Relaxed structures: R-3m MgCN2(01-12) on I-42d CuBSe2(103)

6 cells of MgCN2(01-12) on 2 of CuBSe2(103), with [2-1-10] along [3-1-1]; the film is strained by +1.3% and −2.1% in the plane and +0.5% along its normal. The learned potential PET-MAD placed the film on the substrate, for up to three pairs of terminations. DFT then relaxed up to 6 Å on each side of the interface, with the rest of the substrate held and the rest of the film rigid, and the same atoms of each slab alone.

The interface (28 B, 42 C, 28 Cu, 42 Mg, 84 N and 56 Se atoms), relaxed in r2SCAN+rVV10:
280
Lattice="2.6367 9.2637 0 -10.5466 0 0 0 0 51.2" pbc="T T F"
Se -9.185 3.364 6.713
Se -3.912 3.364 6.713
Se -9.482 0.191 7.565
Se -4.208 0.191 7.565
B -4.813 2.104 7.78
B 0.46 2.104 7.78
Se -6.574 6.279 8.483
Se -1.301 6.279 8.483
Cu -8.011 4.309 8.555
Cu -2.738 4.309 8.555
B -7.639 7.959 8.628
B -2.366 7.959 8.628
Se -6.317 2.551 9.067
Se -1.043 2.551 9.067
Cu -7.949 0.84 9.346
Cu -2.675 0.84 9.346
Se -4.041 8.115 9.63
Se 1.232 8.115 9.63
B -5.273 6.442 10.103
B 0 6.442 10.103
Se -4.157 4.752 10.424
Se 1.117 4.752 10.424
B -5.292 3.026 10.792
B -0.019 3.026 10.792
Se -9.235 1.481 11.242
Se -3.961 1.481 11.242
Cu -7.899 8.761 11.432
Cu -2.626 8.761 11.432
Se -6.348 6.999 11.812
Se -1.074 6.999 11.812
Cu -7.919 5.269 12.159
Cu -2.645 5.269 12.159
Se -6.592 3.317 12.362
Se -1.318 3.317 12.362
B -7.91 1.771 12.832
B -2.637 1.771 12.832
Se -6.835 0.018 13.175
Se -1.562 0.018 13.175
B -5.273 7.529 13.518
B 0 7.529 13.518
Se -3.955 5.983 13.987
Se 1.318 5.983 13.987
Cu -5.273 4.022 14.204
Cu 0 4.022 14.204
Se -8.985 2.269 14.547
Se -3.712 2.269 14.547
Cu -5.273 0.516 14.89
Cu 0 0.516 14.89
Se -6.592 7.819 15.107
Se -1.318 7.819 15.107
B -7.91 6.274 15.576
B -2.637 6.274 15.576
Se -6.835 4.521 15.919
Se -1.562 4.521 15.919
B -7.91 2.768 16.262
B -2.637 2.768 16.262
Se -6.592 1.222 16.732
Se -1.318 1.222 16.732
Cu -5.273 8.525 16.948
Cu 0 8.525 16.948
Se -3.712 6.772 17.292
Se 1.562 6.772 17.292
Cu -5.273 5.019 17.635
Cu 0 5.019 17.635
Se -9.228 3.058 17.851
Se -3.955 3.058 17.851
B -5.273 1.513 18.321
B 0 1.513 18.321
Se -6.835 9.024 18.664
Se -1.562 9.024 18.664
B -7.91 7.27 19.007
B -2.637 7.27 19.007
Se -6.592 5.725 19.477
Se -1.318 5.725 19.477
Cu -7.91 3.764 19.693
Cu -2.637 3.764 19.693
Se -6.348 2.011 20.036
Se -1.075 2.011 20.036
Cu -2.611 0.244 20.352
Cu -7.901 0.255 20.367
Se -3.949 7.558 20.604
Se 1.33 7.553 20.616
B -5.281 6.004 21.042
B -0.004 6 21.051
Se -4.177 4.274 21.41
Se 1.087 4.262 21.42
B -5.267 2.523 21.755
B -0.012 2.517 21.776
Se -9.218 0.963 22.201
Se -3.934 0.956 22.175
Cu -2.583 8.252 22.431
Cu -7.906 8.27 22.489
Se -6.317 6.508 22.787
Se -1.008 6.51 22.813
Cu -8.027 4.736 23.282
Cu -2.753 4.738 23.283
Se -6.558 2.831 23.359
Se -1.334 2.806 23.394
B -2.704 1.212 23.82
B -7.903 1.261 23.784
B 0.482 6.934 24.12
B -4.827 6.952 24.059
Se -4.103 8.793 24.165
Se 1.161 8.804 24.271
Cu 0.459 3.445 24.83
Cu -4.766 3.531 24.817
Se 1.348 5.594 25.197
Se -3.907 5.676 25.168
Se -8.692 1.704 25.586
Se -3.575 1.659 25.594
Cu -0.245 0.717 25.933
Cu -5.429 0.268 26.007
N -3.442 8.959 27.805
N -0.399 1.091 27.911
N -5.173 2.759 28.134
N 0.468 4.179 28.08
N 1.334 7.337 28.126
C -7.171 0.023 28.269
N -4.342 5.84 28.256
C -1.447 1.546 28.369
Mg -9.169 2.322 28.425
C -6.288 3.134 28.426
C -0.609 4.632 28.393
C 0.241 7.76 28.417
Mg -4.316 0.866 28.487
Mg -3.488 3.941 28.537
Mg -8.386 5.419 28.464
C -5.467 6.206 28.487
Mg -2.626 7.009 28.481
Mg -7.478 8.467 28.52
N -1.704 5.094 28.738
N -0.871 8.191 28.749
N -8.244 0.341 28.766
N -2.476 2.004 28.842
N -7.418 3.508 28.754
N -6.613 6.58 28.757
N -4.602 0.894 30.606
N -9.453 2.365 30.569
N -8.584 5.473 30.628
N -2.847 7.091 30.618
N -7.687 8.595 30.628
N -3.703 3.966 30.668
Mg -8.532 0.483 31.021
C -5.678 1.282 31.035
Mg -2.805 2.061 31.046
C 0.045 2.801 31.022
Mg -7.669 3.574 30.995
Mg -1.934 5.154 31.011
C 0.9 5.9 31.046
Mg -6.802 6.655 31.013
C -3.928 7.461 31.045
Mg -1.071 8.238 31.009
C -4.788 4.36 31.064
C 1.789 8.998 31.052
N -1.92 0.14 31.475
N -6.755 1.668 31.464
N -1.003 3.238 31.475
N -5.876 4.753 31.459
N -0.166 6.331 31.462
N -5.012 7.834 31.47
N -8.9 0.57 33.172
N -3.187 2.114 33.172
N -8.021 3.658 33.172
N -2.308 5.202 33.172
N -7.142 6.745 33.172
N -1.429 8.289 33.172
Mg -2.234 0.253 33.651
C -9.927 1.027 33.653
Mg -7.068 1.797 33.651
C -4.214 2.571 33.653
Mg -1.355 3.341 33.651
C -9.048 4.115 33.653
Mg -6.189 4.885 33.651
C -3.335 5.659 33.653
Mg -0.476 6.429 33.651
C -8.169 7.203 33.653
Mg -5.31 7.973 33.651
C -2.456 8.747 33.653
N -0.407 1.484 34.133
N -5.241 3.028 34.133
N 0.471 4.572 34.133
N -4.362 6.116 34.133
N 1.35 7.66 34.133
N -3.483 9.204 34.133
N -2.636 0.253 35.795
N -7.469 1.797 35.795
N -1.757 3.341 35.795
N -6.59 4.885 35.795
N -0.878 6.429 35.795
N -5.712 7.973 35.795
C -3.662 0.711 36.275
Mg -0.804 1.481 36.273
C -8.496 2.255 36.275
Mg -5.638 3.025 36.273
C -2.783 3.799 36.275
Mg 0.075 4.569 36.273
C -7.617 5.343 36.275
Mg -4.759 6.113 36.273
C -1.904 6.887 36.275
Mg 0.954 7.656 36.273
C -6.738 8.431 36.275
Mg -3.88 9.2 36.273
N -4.69 1.167 36.755
N -9.524 2.711 36.755
N -3.811 4.255 36.755
N -8.645 5.799 36.755
N -2.932 7.343 36.755
N -7.766 8.887 36.755
N -1.205 1.48 38.417
N -6.039 3.025 38.417
N -0.326 4.568 38.417
N -5.16 6.112 38.417
N 0.553 7.656 38.417
N -4.281 9.2 38.417
C -7.944 0.394 38.897
Mg -5.086 1.164 38.895
C -2.232 1.938 38.897
Mg 0.627 2.708 38.895
C -7.066 3.482 38.897
Mg -4.207 4.252 38.895
C -1.353 5.026 38.897
Mg 1.506 5.796 38.895
C -6.187 6.57 38.897
Mg -3.328 7.34 38.895
C -0.474 8.114 38.897
Mg 2.385 8.884 38.895
N -8.972 0.851 39.378
N -3.259 2.395 39.378
N -8.093 3.939 39.378
N -2.38 5.483 39.378
N -7.214 7.027 39.378
N -1.501 8.571 39.378
N -5.423 1.292 41.071
N 0.29 2.836 41.071
N -4.544 4.38 41.071
N 1.168 5.924 41.071
N -3.666 7.468 41.071
N 2.047 9.012 41.071
C -1.663 0.15 41.488
Mg -9.35 0.924 41.54
C -6.497 1.694 41.488
Mg -3.637 2.467 41.54
C -0.784 3.238 41.488
Mg -8.471 4.011 41.54
C -5.618 4.782 41.488
Mg -2.758 5.555 41.54
C 0.095 6.326 41.488
Mg -7.592 7.099 41.54
C -4.739 7.87 41.488
Mg -1.879 8.643 41.54
N -2.733 0.55 41.906
N -7.567 2.094 41.906
N -1.854 3.638 41.906
N -6.688 5.182 41.906
N -0.975 6.726 41.906
N -5.809 8.27 41.906
N -9.589 0.995 43.792
N -3.876 2.538 43.792
N -8.71 4.082 43.792
N -2.997 5.626 43.792
N -7.831 7.17 43.792
N -2.118 8.714 43.792
Mg -2.942 0.613 44.04
Mg -7.776 2.157 44.04
Mg -2.063 3.701 44.04
Mg -6.897 5.245 44.04
Mg -1.184 6.789 44.04
Mg -6.018 8.333 44.04
C -0.15 1.404 44.158
C -4.984 2.947 44.158
C 0.729 4.492 44.158
C -4.105 6.035 44.158
C 1.608 7.579 44.158
C -3.226 9.123 44.158
N -6.957 0.261 44.48
N -1.244 1.805 44.48
N -6.078 3.349 44.48
N -0.365 4.893 44.48
N -5.199 6.437 44.48
N 0.514 7.981 44.48

The strained slab of R-3m MgCN2(01-12) alone (42 C, 42 Mg and 84 N atoms), relaxed in r2SCAN+rVV10:
168
Lattice="2.6367 9.2637 0 -10.5466 0 0 0 0 30.24" pbc="T T F"
N -0.371 1.162 6.895
N -5.205 2.706 6.895
N 0.508 4.25 6.895
N -4.326 5.794 6.895
N 1.387 7.338 6.895
N -3.447 8.882 6.895
C -7.179 0.018 7.229
C -1.466 1.562 7.229
C -6.3 3.106 7.229
C -0.587 4.65 7.229
C -5.421 6.194 7.229
C 0.292 7.738 7.229
Mg -4.388 0.809 7.361
Mg -9.222 2.353 7.361
Mg -3.509 3.897 7.361
Mg -8.343 5.441 7.361
Mg -2.63 6.985 7.361
Mg -7.464 8.529 7.361
N -8.29 0.424 7.593
N -2.577 1.968 7.593
N -7.411 3.512 7.593
N -1.698 5.056 7.593
N -6.532 6.6 7.593
N -0.819 8.144 7.593
N -4.599 0.866 9.481
N -9.433 2.409 9.481
N -3.72 3.953 9.481
N -8.554 5.497 9.481
N -2.842 7.041 9.481
N -7.675 8.585 9.481
Mg -8.527 0.496 9.855
C -5.672 1.27 9.899
Mg -2.814 2.04 9.855
C 0.041 2.814 9.899
Mg -7.648 3.584 9.855
C -4.793 4.358 9.899
Mg -1.935 5.128 9.855
C 0.92 5.902 9.899
Mg -6.769 6.672 9.855
C -3.914 7.446 9.899
Mg -1.057 8.216 9.855
C 1.798 8.99 9.899
N -1.913 0.132 10.315
N -6.747 1.676 10.315
N -1.034 3.22 10.315
N -5.868 4.764 10.315
N -0.155 6.308 10.315
N -4.989 7.852 10.315
N -8.899 0.569 12.018
N -3.187 2.113 12.018
N -8.021 3.657 12.018
N -2.308 5.201 12.018
N -7.142 6.745 12.018
N -1.429 8.289 12.018
Mg -2.234 0.253 12.496
C -9.926 1.027 12.498
Mg -7.068 1.797 12.496
C -4.213 2.571 12.498
Mg -1.355 3.341 12.496
C -9.047 4.115 12.498
Mg -6.189 4.885 12.496
C -3.334 5.659 12.498
Mg -0.476 6.429 12.496
C -8.168 7.203 12.498
Mg -5.31 7.973 12.496
C -2.455 8.747 12.498
N -0.407 1.484 12.979
N -5.241 3.027 12.979
N 0.472 4.571 12.979
N -4.362 6.115 12.979
N 1.351 7.659 12.979
N -3.483 9.203 12.979
N -2.635 0.253 14.64
N -7.469 1.797 14.64
N -1.756 3.341 14.64
N -6.59 4.885 14.64
N -0.877 6.428 14.64
N -5.711 7.972 14.64
C -3.662 0.71 15.12
Mg -0.803 1.48 15.119
C -8.496 2.254 15.12
Mg -5.637 3.024 15.119
C -2.783 3.798 15.12
Mg 0.076 4.568 15.119
C -7.617 5.342 15.12
Mg -4.758 6.112 15.119
C -1.904 6.886 15.12
Mg 0.955 7.656 15.119
C -6.738 8.43 15.12
Mg -3.879 9.2 15.119
N -4.689 1.167 15.601
N -9.523 2.711 15.601
N -3.81 4.255 15.601
N -8.644 5.799 15.601
N -2.931 7.343 15.601
N -7.765 8.887 15.601
N -1.205 1.48 17.263
N -6.039 3.024 17.263
N -0.326 4.568 17.263
N -5.16 6.112 17.263
N 0.553 7.656 17.263
N -4.281 9.2 17.263
C -7.944 0.394 17.743
Mg -5.085 1.164 17.741
C -2.231 1.938 17.743
Mg 0.627 2.708 17.741
C -7.065 3.482 17.743
Mg -4.207 4.252 17.741
C -1.352 5.026 17.743
Mg 1.506 5.795 17.741
C -6.186 6.569 17.743
Mg -3.328 7.339 17.741
C -0.473 8.114 17.743
Mg 2.385 8.883 17.741
N -8.972 0.85 18.223
N -3.259 2.394 18.223
N -8.093 3.938 18.223
N -2.38 5.482 18.223
N -7.214 7.026 18.223
N -1.501 8.57 18.223
N -5.423 1.292 19.916
N 0.29 2.835 19.916
N -4.544 4.379 19.916
N 1.169 5.923 19.916
N -3.665 7.467 19.916
N 2.048 9.011 19.916
C -1.663 0.149 20.334
C -6.496 1.693 20.334
C -0.784 3.237 20.334
C -5.618 4.781 20.334
C 0.095 6.325 20.334
C -4.739 7.869 20.334
Mg -9.349 0.923 20.386
Mg -3.636 2.467 20.386
Mg -8.47 4.011 20.386
Mg -2.757 5.555 20.386
Mg -7.591 7.099 20.386
Mg -1.879 8.643 20.386
N -2.733 0.55 20.752
N -7.566 2.094 20.752
N -1.854 3.638 20.752
N -6.688 5.181 20.752
N -0.975 6.725 20.752
N -5.809 8.269 20.752
N -9.588 0.994 22.638
N -3.876 2.538 22.638
N -8.71 4.082 22.638
N -2.997 5.626 22.638
N -7.831 7.17 22.638
N -2.118 8.714 22.638
Mg -2.941 0.613 22.885
Mg -7.775 2.157 22.885
Mg -2.062 3.701 22.885
Mg -6.896 5.245 22.885
Mg -1.184 6.789 22.885
Mg -6.018 8.332 22.885
C -0.15 1.403 23.004
C -4.984 2.947 23.004
C 0.729 4.491 23.004
C -4.105 6.035 23.004
C 1.608 7.579 23.004
C -3.226 9.123 23.004
N -6.956 0.261 23.326
N -1.243 1.804 23.326
N -6.077 3.348 23.326
N -0.365 4.892 23.326
N -5.198 6.436 23.326
N 0.514 7.98 23.326

The interface (28 B, 42 C, 28 Cu, 42 Mg, 84 N and 56 Se atoms), relaxed in r2SCAN+rVV10:
280
Lattice="2.6367 9.2637 0 -10.5466 0 0 0 0 51.2" pbc="T T F"
Se -6.034 2.544 6.861
Se -0.76 2.544 6.861
Cu -7.747 3.948 7.198
Cu -2.473 3.948 7.198
Se -3.998 7.929 7.275
Se 1.275 7.929 7.275
Cu -7.398 0.839 7.74
Cu -2.125 0.839 7.74
Se -4.193 4.805 8.393
Se 1.081 4.805 8.393
B -4.885 6.676 8.413
B 0.388 6.676 8.413
B -5.307 2.973 8.704
B -0.033 2.973 8.704
Se -9.215 1.429 9.169
Se -3.942 1.429 9.169
Cu -2.808 8.768 9.211
Cu 2.465 8.768 9.211
Se -6.341 7.053 9.753
Se -1.068 7.053 9.753
Cu -7.852 5.251 10.095
Cu -2.579 5.251 10.095
Se -6.574 3.275 10.337
Se -1.301 3.275 10.337
B -7.921 1.732 10.782
B -2.648 1.732 10.782
Se -6.814 -0.001 11.122
Se -1.541 -0.001 11.122
B -5.278 7.535 11.489
B -0.004 7.535 11.489
Se -3.948 5.976 11.93
Se 1.325 5.976 11.93
Cu -5.273 4.022 12.154
Cu 0 4.022 12.154
Se -8.985 2.269 12.498
Se -3.712 2.269 12.498
Cu -5.273 0.516 12.841
Cu 0 0.516 12.841
Se -6.592 7.819 13.057
Se -1.318 7.819 13.057
B -7.91 6.274 13.527
B -2.637 6.274 13.527
Se -6.835 4.521 13.87
Se -1.562 4.521 13.87
B -7.91 2.768 14.213
B -2.637 2.768 14.213
Se -6.592 1.222 14.683
Se -1.318 1.222 14.683
Cu -5.273 8.525 14.899
Cu 0 8.525 14.899
Se -3.712 6.772 15.242
Se 1.562 6.772 15.242
Cu -5.273 5.019 15.585
Cu 0 5.019 15.585
Se -9.228 3.058 15.802
Se -3.955 3.058 15.802
B -5.273 1.513 16.271
B 0 1.513 16.271
Se -6.835 9.024 16.614
Se -1.562 9.024 16.614
B -7.91 7.27 16.958
B -2.637 7.27 16.958
Se -6.592 5.725 17.427
Se -1.318 5.725 17.427
Cu -7.91 3.764 17.644
Cu -2.637 3.764 17.644
Se -6.348 2.011 17.987
Se -1.075 2.011 17.987
Cu -7.91 0.258 18.33
Cu -2.637 0.258 18.33
Se -3.955 7.561 18.546
Se 1.318 7.561 18.546
B -5.273 6.016 19.016
B 0 6.016 19.016
Se -4.198 4.263 19.359
Se 1.075 4.263 19.359
B -5.273 2.509 19.702
B 0 2.509 19.702
Se -9.245 0.943 20.141
Se -3.973 0.947 20.129
Cu -7.923 8.257 20.386
Cu -2.656 8.265 20.39
Se -6.348 6.523 20.737
Se -1.09 6.522 20.735
Cu -7.922 4.772 21.121
Cu -2.65 4.76 21.134
Se -6.618 2.781 21.289
Se -1.333 2.778 21.293
B -7.954 1.229 21.727
B -2.679 1.23 21.709
Se -4.175 8.774 22.122
Se 1.082 8.772 22.096
B -5.276 7.081 22.44
B -0.016 7.074 22.437
Se -4.046 5.393 22.932
Se 1.217 5.411 22.909
Cu -0.103 3.441 23.246
Cu -5.422 3.46 23.243
Se -3.74 1.734 23.404
Se -8.972 1.743 23.452
B -2.361 5.502 23.933
B -7.656 5.582 23.91
Cu -2.625 9.13 23.928
Cu -7.926 9.183 23.915
Se -6.547 7.239 24.086
Se -1.266 7.175 24.119
B -2.251 2.109 24.714
B -7.439 2.229 24.68
Se -1.614 3.995 25.037
Se -6.897 4.13 25.023
Se -1.477 0.661 25.643
Se -6.443 0.979 25.678
N -3.785 3.081 27.845
N -2.915 6.165 27.822
N -7.711 7.774 27.845
N -9.448 1.649 27.945
N -8.609 4.702 27.896
N -2.018 9.211 27.994
C -2.692 2.734 28.248
C -7.528 4.268 28.241
C -1.814 5.809 28.195
C -6.634 7.344 28.201
Mg -0.633 0.441 28.305
C -8.393 1.184 28.316
Mg -5.497 1.879 28.296
Mg -4.609 4.978 28.346
C -0.906 8.856 28.308
Mg 0.238 3.512 28.386
Mg 1.135 6.598 28.374
Mg -3.74 8.063 28.378
N -6.43 3.826 28.596
N -0.699 5.447 28.591
N -5.542 6.905 28.587
N -7.317 0.714 28.702
N -1.584 2.383 28.665
N 0.226 8.501 28.654
N -0.399 0.351 30.466
N -5.251 1.855 30.465
N 0.467 3.447 30.502
N -4.378 4.932 30.464
N 1.352 6.51 30.493
N -3.508 7.995 30.502
Mg -7.037 0.673 30.876
C -4.18 1.463 30.899
Mg -1.323 2.253 30.869
C -9.014 3.021 30.919
Mg -6.162 3.756 30.858
C -3.304 4.549 30.902
Mg -0.446 5.348 30.872
C -8.128 6.09 30.91
Mg -5.294 6.851 30.864
C -2.424 7.622 30.916
Mg 0.451 8.435 30.866
C -7.252 9.188 30.902
N -3.106 1.071 31.334
N -7.948 2.592 31.336
N -2.229 4.168 31.339
N -7.06 5.669 31.329
N -1.337 7.249 31.333
N -6.194 8.757 31.34
N -6.669 0.622 33.031
N -0.956 2.166 33.031
N -5.79 3.71 33.031
N -0.077 5.254 33.031
N -4.911 6.798 33.031
N 0.801 8.342 33.031
C -5.643 0.164 33.511
Mg -2.788 0.938 33.51
C 0.07 1.708 33.511
Mg -7.622 2.482 33.51
C -4.764 3.252 33.511
Mg -1.909 4.026 33.51
C 0.949 4.796 33.511
Mg -6.743 5.57 33.51
C -3.885 6.34 33.511
Mg -1.03 7.114 33.51
C 1.828 7.884 33.511
Mg -5.864 8.658 33.51
N -9.449 1.252 33.992
N -3.736 2.796 33.992
N -8.57 4.339 33.992
N -2.857 5.883 33.992
N -7.691 7.427 33.992
N -1.978 8.971 33.992
N -2.387 0.939 35.654
N -7.221 2.482 35.654
N -1.508 4.026 35.654
N -6.342 5.57 35.654
N -0.629 7.114 35.654
N -5.463 8.658 35.654
C -1.36 0.481 36.134
Mg -9.053 1.255 36.132
C -6.194 2.025 36.134
Mg -3.34 2.799 36.132
C -0.481 3.569 36.134
Mg -8.174 4.343 36.132
C -5.315 5.113 36.134
Mg -2.461 5.887 36.132
C 0.398 6.657 36.134
Mg -7.295 7.431 36.132
C -4.436 8.201 36.134
Mg -1.582 8.975 36.132
N -0.333 0.024 36.614
N -5.167 1.568 36.614
N 0.546 3.112 36.614
N -4.288 4.656 36.614
N 1.425 6.2 36.614
N -3.409 7.744 36.614
N -8.651 1.255 38.276
N -2.938 2.799 38.276
N -7.772 4.343 38.276
N -2.059 5.887 38.276
N -6.893 7.431 38.276
N -1.181 8.975 38.276
Mg -10.483 0.028 38.754
C -7.625 0.797 38.756
Mg -4.77 1.571 38.754
C -1.912 2.341 38.756
Mg -9.604 3.115 38.754
C -6.746 3.885 38.756
Mg -3.891 4.659 38.754
C -1.033 5.429 38.756
Mg -8.725 6.203 38.754
C -5.867 6.973 38.756
Mg -3.013 7.747 38.754
C -0.154 8.517 38.756
N -6.597 0.341 39.237
N -0.884 1.885 39.237
N -5.718 3.429 39.237
N -0.005 4.973 39.237
N -4.839 6.516 39.237
N 0.874 8.06 39.237
N -4.433 1.444 40.93
N -9.267 2.988 40.93
N -3.554 4.532 40.93
N -8.388 6.075 40.93
N -2.675 7.619 40.93
N -7.509 9.163 40.93
C -3.359 1.042 41.347
C -8.193 2.586 41.347
C -2.481 4.13 41.347
C -7.314 5.673 41.347
C -1.602 7.217 41.347
C -6.436 8.761 41.347
Mg -6.219 0.268 41.399
Mg -0.507 1.812 41.399
Mg -5.341 3.356 41.399
Mg 0.372 4.9 41.399
Mg -4.462 6.444 41.399
Mg 1.251 7.988 41.399
N -2.289 0.642 41.765
N -7.123 2.186 41.765
N -1.41 3.729 41.765
N -6.244 5.273 41.765
N -0.532 6.817 41.765
N -5.365 8.361 41.765
N -5.98 0.197 43.651
N -0.267 1.741 43.651
N -5.101 3.285 43.651
N 0.612 4.829 43.651
N -4.222 6.373 43.651
N 1.491 7.917 43.651
Mg -2.08 0.578 43.899
Mg -6.914 2.122 43.899
Mg -1.202 3.666 43.899
Mg -6.036 5.21 43.899
Mg -0.323 6.754 43.899
Mg -5.157 8.298 43.899
C -9.706 1.332 44.017
C -3.993 2.876 44.017
C -8.827 4.42 44.017
C -3.115 5.964 44.017
C -7.948 7.508 44.017
C -2.236 9.052 44.017
N -8.612 0.931 44.339
N -2.9 2.475 44.339
N -7.734 4.019 44.339
N -2.021 5.562 44.339
N -6.855 7.106 44.339
N -1.142 8.65 44.339
